Relaxed structures from a DFT study of these cases:
- bulk tetragonal (P4mm) PbZr0.5Ti0.5O3; ordered alloy, stress-free
- bulk cubic perovskite SrIrO3; stress-free
- a shorted capacitor of tetragonal (P4mm) PbZr0.5Ti0.5O3 (001) between IrO2-ended SrIrO3(001) electrodes; 17 cation planes thick, ending in PbO, ordered alloy, cubic perovskite SrIrO3 strained to fit the film, abrupt single-domain model

They can include metastable forms, forms that only their symmetry keeps from distorting, and reference structures, such as a clean host or a free molecule. Many lattices were held, and may come from another functional. Learned potentials proposed many of the starting structures, and made any amorphous part.

A periodic stack of film and electrode (8 Ir, 72 O, 18 Pb, 6 Sr, 8 Ti and 8 Zr atoms), relaxed in r2SCAN+rVV10 with its third lattice vector free:
120
Lattice="5.6398 0 0 0 5.6398 0 0 0 49.6881" pbc="T T T"
Pb 0 0 0.079
Pb 2.82 2.82 0.079
O 1.361 1.459 1.699
O 4.279 1.459 1.699
O 1.361 4.181 1.699
O 4.279 4.181 1.699
Zr 2.82 0 1.961
Ti 0 2.82 2.051
O 0 2.82 3.818
O 2.82 0 3.955
Pb 0 0 4.303
Pb 2.82 2.82 4.303
O 1.362 1.458 5.898
O 4.278 1.458 5.898
O 1.362 4.181 5.898
O 4.278 4.181 5.898
Zr 2.82 0 6.181
Ti 0 2.82 6.254
O 0 2.82 8.024
O 2.82 0 8.184
Pb 0 0 8.529
Pb 2.82 2.82 8.529
O 1.362 1.458 10.124
O 4.278 1.458 10.124
O 1.362 4.181 10.124
O 4.278 4.181 10.124
Zr 2.82 0 10.405
Ti 0 2.82 10.481
O 0 2.82 12.249
O 2.82 0 12.411
Pb 0 0 12.756
Pb 2.82 2.82 12.756
O 1.362 1.458 14.351
O 4.278 1.458 14.351
O 1.362 4.181 14.351
O 4.278 4.181 14.351
Zr 2.82 0 14.632
Ti 0 2.82 14.709
O 0 2.82 16.478
O 2.82 0 16.638
Pb 0 0 16.983
Pb 2.82 2.82 16.983
O 1.362 1.458 18.577
O 4.278 1.458 18.577
O 1.362 4.181 18.577
O 4.278 4.181 18.577
Zr 2.82 0 18.858
Ti 0 2.82 18.934
O 0 2.82 20.703
O 2.82 0 20.864
Pb 0 0 21.21
Pb 2.82 2.82 21.21
O 1.362 1.458 22.806
O 4.278 1.458 22.806
O 1.362 4.181 22.806
O 4.278 4.181 22.806
Zr 2.82 0 23.087
Ti 0 2.82 23.164
O 0 2.82 24.933
O 2.82 0 25.093
Pb 0 0 25.439
Pb 2.82 2.82 25.439
O 1.362 1.458 27.033
O 4.278 1.458 27.033
O 1.362 4.181 27.033
O 4.278 4.181 27.033
Zr 2.82 0 27.314
Ti 0 2.82 27.393
O 0 2.82 29.162
O 2.82 0 29.32
Pb 0 0 29.655
Pb 2.82 2.82 29.655
O 1.356 1.464 31.237
O 4.284 1.464 31.237
O 1.356 4.176 31.237
O 4.284 4.176 31.237
Zr 2.82 0 31.531
Ti 0 2.82 31.599
O 0 2.82 33.407
O 2.82 0 33.514
Pb 0 0 33.799
Pb 2.82 2.82 33.799
O 1.411 1.409 35.288
O 4.229 1.409 35.288
O 1.411 4.23 35.288
O 4.229 4.23 35.288
Ir 2.82 0 35.55
Ir 0 2.82 35.529
O 2.82 0 37.546
O 0 2.82 37.516
Sr 0 0 37.675
Sr 2.82 2.82 37.675
O 1.41 1.41 39.395
O 4.23 1.41 39.395
O 1.41 4.23 39.395
O 4.23 4.23 39.395
Ir 2.82 0 39.546
Ir 0 2.82 39.544
O 2.82 0 41.498
O 0 2.82 41.495
Sr 0 0 41.576
Sr 2.82 2.82 41.576
O 1.41 1.41 43.341
O 4.23 1.41 43.341
O 1.41 4.23 43.341
O 4.23 4.23 43.341
Ir 2.82 0 43.501
Ir 0 2.82 43.504
O 2.82 0 45.437
O 0 2.82 45.433
Sr 0 0 45.566
Sr 2.82 2.82 45.566
O 1.409 1.411 47.273
O 4.231 1.411 47.273
O 1.409 4.229 47.273
O 4.231 4.229 47.273
Ir 2.82 0 47.488
Ir 0 2.82 47.478
O 2.82 0 49.429
O 0 2.82 49.369
